Relaxed point defects in MgTi5N6 (C2/m)

Each is one defect in a periodic cell, named by the atoms that it adds and removes. Nearby atoms may have rearranged, and its site needn't be the most stable one. Unless it was free, the lattice is the bulk crystal's, which may come from another functional.

As in place of one N atom (AsMg8N47Ti40), relaxed in r2SCAN:
96
Lattice="10.3795 0 -0.0052 -3.4838 0 9.7859 -3.4478 -8.9748 -4.8903" pbc="T T T"
N -2.566 -7.486 -3.673
N 2.616 -7.475 -3.655
Ti -1.538 -5.957 -2.557
Ti 5.998 -7.619 -2.543
Ti 0.907 -7.522 -2.449
Ti 3.475 -5.951 -2.449
N 6.919 -2.956 -1.254
N -0.831 -7.486 -1.245
N 4.291 -7.484 -1.246
N 1.734 -5.992 -1.245
As 6.939 -5.959 -1.211
N -0.821 -4.471 -1.223
N 4.306 -4.47 -1.219
N 1.731 -2.976 -1.241
Mg 5.193 -8.963 -0.004
Ti 2.579 -7.496 0.002
Ti 0.009 -5.981 0.009
Mg 2.575 -4.473 -0.001
Ti 0.026 -2.992 -0.014
Ti 5.181 -2.993 -0.006
Ti 2.603 -1.483 -0.006
Ti 7.779 -1.472 -0.016
Mg 5.191 0.001 -0.001
Ti -2.523 -7.623 0.125
Ti 5.033 -5.966 0.129
Mg -2.503 -4.335 0.126
N 3.45 -8.974 1.217
N 0.863 -7.476 1.249
N 0.856 -4.487 1.218
N 6.032 -4.472 1.246
N 3.456 -2.982 1.245
N 0.872 -1.506 1.242
N 6.049 -1.507 1.239
N 3.459 -0.001 1.211
N 8.627 -0.036 1.176
N -4.333 -7.485 1.279
N -1.706 -5.999 1.278
N 3.404 -5.986 1.277
N -1.704 -2.949 1.281
Ti 1.729 -8.973 2.448
Ti 1.738 -5.952 2.449
Ti 1.718 -3.02 2.444
Ti 4.313 -1.465 2.439
Ti 1.732 -0.002 2.447
Ti 6.899 -0.011 2.443
Ti -0.847 -7.506 2.465
Ti 4.317 -7.524 2.468
Ti -3.457 -5.958 2.46
Ti -0.856 -4.493 2.466
Ti 4.313 -4.478 2.462
Ti 6.891 -3.015 2.462
Ti -0.872 -1.481 2.455
N -2.598 -7.477 3.648
N -0.011 -5.991 3.649
N 5.181 -5.992 3.649
N -0.01 -2.988 3.649
N 5.181 -2.975 3.648
N 2.587 -1.498 3.638
N 7.77 -1.504 3.649
N 2.58 -7.476 3.654
N -2.595 -4.484 3.676
N 2.585 -4.479 3.68
N -0.001 -0.027 3.672
N 5.189 -0.006 3.674
Ti -4.329 -7.495 4.881
Ti 0.847 -7.482 4.882
Ti -1.738 -5.976 4.906
Ti 3.448 -5.975 4.894
Mg 0.841 -4.492 4.874
Mg 6.051 -4.471 4.87
Ti -1.74 -2.994 4.887
Ti 3.458 -2.987 4.851
Ti 0.853 -1.508 4.881
Ti 6.052 -1.481 4.891
Mg 3.471 -0.012 4.889
N -3.411 -5.986 6.088
N 1.702 -5.988 6.108
N -0.876 -4.481 6.104
N 4.317 -4.472 6.08
N -3.466 -2.98 6.134
N 1.686 -2.944 6.091
N -0.886 -1.498 6.137
N 4.322 -1.503 6.133
N 1.746 -0.041 6.141
Ti 2.502 -4.333 7.217
Ti -2.592 -4.472 7.339
Ti -0.058 -3.011 7.336
Ti 5.172 -3.016 7.326
Ti -2.621 -1.464 7.331
Ti 2.577 -1.449 7.351
Ti -0.026 -0.016 7.359
N 0.839 -1.506 8.549
N 6.033 -1.506 8.533
N -1.746 -0.007 8.571
N 3.442 -0.001 8.569
Mg -3.473 -0.013 9.774
